Relaxed structures from a DFT study of one In atom on free-standing pristine monolayer 1H-TaS2

They can include metastable forms and reference structures, such as a clean host or a free molecule. Learned potentials proposed many of the starting structures, and made any amorphous part.

A slab (InS32Ta16), relaxed in rev-vdW-DF2:
49
Lattice="13.3021 0 0 -6.6511 11.52 0 0 0 17" pbc="T T F"
S 6.652 3.839 5.838
S -0.003 3.853 5.842
S -3.314 9.593 5.837
S 3.312 9.595 5.842
S 1.659 0.966 5.882
S 4.999 0.956 5.854
S 8.299 0.961 5.87
S 11.634 0.963 5.87
S 3.322 3.852 5.87
S 9.967 3.851 5.87
S -1.671 6.722 5.872
S 1.66 6.721 5.862
S 4.976 6.717 5.869
S 8.322 6.712 5.854
S -0.006 9.606 5.872
S 6.643 9.599 5.883
Ta 3.366 1.925 7.416
Ta 9.96 1.928 7.419
Ta -0.012 1.96 7.406
Ta 6.636 1.951 7.428
Ta -1.652 4.788 7.426
Ta 1.65 4.798 7.425
Ta 5.025 4.779 7.426
Ta 8.278 4.797 7.428
Ta 6.666 7.641 7.416
Ta -3.344 7.697 7.425
Ta 0.004 7.678 7.427
Ta 3.32 7.692 7.425
Ta -4.944 10.534 7.404
Ta 4.946 10.549 7.407
Ta -1.687 10.566 7.425
Ta 1.678 10.556 7.426
S 1.656 0.962 8.962
S 4.995 0.959 8.997
S 8.302 0.963 8.984
S 11.639 0.96 8.979
S -0.002 3.841 9.006
S 3.323 3.847 8.98
S 6.651 3.839 9.019
S 9.967 3.848 8.984
S -1.673 6.721 8.983
S 1.663 6.72 8.993
S 4.98 6.718 8.981
S 8.318 6.715 8.997
S -3.326 9.599 9.01
S -0.007 9.608 8.983
S 3.323 9.6 9.006
S 6.646 9.604 8.962
In -6.62 11.504 11.163

A slab (InS32Ta16), relaxed in rev-vdW-DF2:
49
Lattice="13.3021 0 0 -6.6511 11.52 0 0 0 17" pbc="T T F"
S 9.978 3.822 5.847
S 0.004 9.579 5.848
S 1.67 0.93 5.875
S 4.986 0.938 5.888
S 8.314 0.93 5.862
S 11.625 0.934 5.894
S -0.008 3.835 5.878
S 3.328 3.823 5.852
S 6.643 3.829 5.882
S -1.658 6.695 5.863
S 1.656 6.701 5.884
S 4.989 6.693 5.874
S 8.305 6.697 5.895
S -3.329 9.581 5.875
S 3.314 9.582 5.869
S 6.651 9.577 5.852
Ta 0.013 1.907 7.403
Ta 3.326 1.929 7.428
Ta 6.679 1.903 7.434
Ta 9.939 1.935 7.427
Ta 8.34 4.747 7.44
Ta -1.699 4.784 7.428
Ta 1.691 4.766 7.428
Ta 4.967 4.772 7.44
Ta -3.305 7.653 7.434
Ta -0.018 7.685 7.433
Ta 3.339 7.663 7.434
Ta 6.632 7.681 7.439
Ta -5.004 10.515 7.427
Ta -1.637 10.511 7.433
Ta 1.643 10.535 7.433
Ta 4.999 10.494 7.426
S 1.668 0.932 8.99
S 4.984 0.94 8.98
S 8.317 0.932 9.005
S 11.629 0.936 8.97
S -0.007 3.831 8.988
S 3.325 3.821 9.02
S 6.644 3.827 8.997
S 9.981 3.819 9.025
S -1.659 6.693 9.005
S 1.657 6.699 8.984
S 4.987 6.694 9.004
S 8.306 6.698 8.983
S -3.332 9.583 8.992
S 0.004 9.579 9.021
S 3.318 9.584 8.998
S 6.651 9.582 9.017
In -0.028 1.891 11.153

A slab (InS32Ta16), relaxed in rev-vdW-DF2:
49
Lattice="13.3021 0 0 -6.6511 11.52 0 0 0 17" pbc="T T F"
S 11.601 0.969 5.841
S -0.027 3.869 5.84
S 3.282 3.876 5.841
S 6.621 3.871 5.847
S 9.932 3.866 5.848
S 1.631 6.733 5.845
S 8.272 6.73 5.848
S -0.034 9.62 5.848
S 3.299 9.621 5.844
S 6.598 9.62 5.841
S 1.62 0.984 5.887
S 4.959 0.974 5.856
S 8.284 0.98 5.88
S -1.696 6.735 5.88
S 4.951 6.741 5.878
S -3.353 9.619 5.855
Ta -0.091 1.973 7.409
Ta 3.319 1.976 7.397
Ta 6.612 1.966 7.411
Ta 9.983 1.959 7.42
Ta -1.693 4.775 7.42
Ta 1.622 4.822 7.418
Ta 4.956 4.791 7.419
Ta 8.286 4.815 7.422
Ta -3.385 7.691 7.411
Ta -0.001 7.704 7.419
Ta 3.263 7.717 7.421
Ta 6.642 7.713 7.419
Ta -5.04 10.537 7.397
Ta 1.642 10.548 7.419
Ta -1.68 10.569 7.403
Ta 4.948 10.583 7.418
S 1.627 0.981 8.941
S 4.953 0.975 8.978
S 8.281 0.982 8.959
S 11.605 0.971 8.996
S -0.027 3.864 8.997
S 3.282 3.862 8.992
S 6.621 3.868 8.992
S 9.934 3.865 8.996
S -1.699 6.737 8.958
S 1.629 6.731 8.997
S 4.952 6.74 8.964
S 8.275 6.732 8.992
S -3.356 9.622 8.979
S -0.041 9.624 8.989
S 3.299 9.624 8.998
S 6.61 9.626 8.992
In 3.222 0.058 11.16

A slab (InS32Ta16), relaxed in rev-vdW-DF2:
49
Lattice="13.3021 0 0 -6.6511 11.52 0 0 0 17" pbc="T T F"
S 11.601 0.98 5.847
S 1.629 6.738 5.849
S 1.616 0.993 5.88
S 4.953 0.981 5.852
S 8.267 0.987 5.881
S -0.035 3.856 5.861
S 3.281 3.862 5.882
S 6.614 3.852 5.871
S 9.928 3.856 5.892
S -1.705 6.74 5.875
S 4.939 6.741 5.871
S 8.276 6.735 5.852
S -3.357 9.61 5.872
S -0.041 9.619 5.885
S 3.287 9.611 5.859
S 6.597 9.614 5.891
Ta -0.076 1.946 7.427
Ta 3.317 1.927 7.426
Ta 6.591 1.934 7.439
Ta 9.963 1.909 7.439
Ta -1.683 4.809 7.433
Ta 1.606 4.841 7.432
Ta 4.967 4.819 7.434
Ta 8.256 4.839 7.438
Ta -3.382 7.677 7.426
Ta -0.015 7.675 7.431
Ta 3.269 7.699 7.432
Ta 6.626 7.658 7.426
Ta -5.013 10.58 7.402
Ta -1.703 10.605 7.426
Ta 1.652 10.58 7.433
Ta 4.913 10.611 7.426
S 1.618 0.989 8.984
S 4.949 0.979 9.017
S 8.268 0.986 8.995
S 11.605 0.977 9.022
S -0.035 3.853 9.005
S 3.281 3.859 8.983
S 6.613 3.853 9.006
S 9.929 3.857 8.984
S -1.707 6.742 8.989
S 1.628 6.739 9.016
S 4.942 6.743 8.995
S 8.275 6.739 9.016
S -3.358 9.611 8.992
S -0.043 9.62 8.98
S 3.29 9.613 9.006
S 6.602 9.616 8.971
In -5.055 10.575 11.153
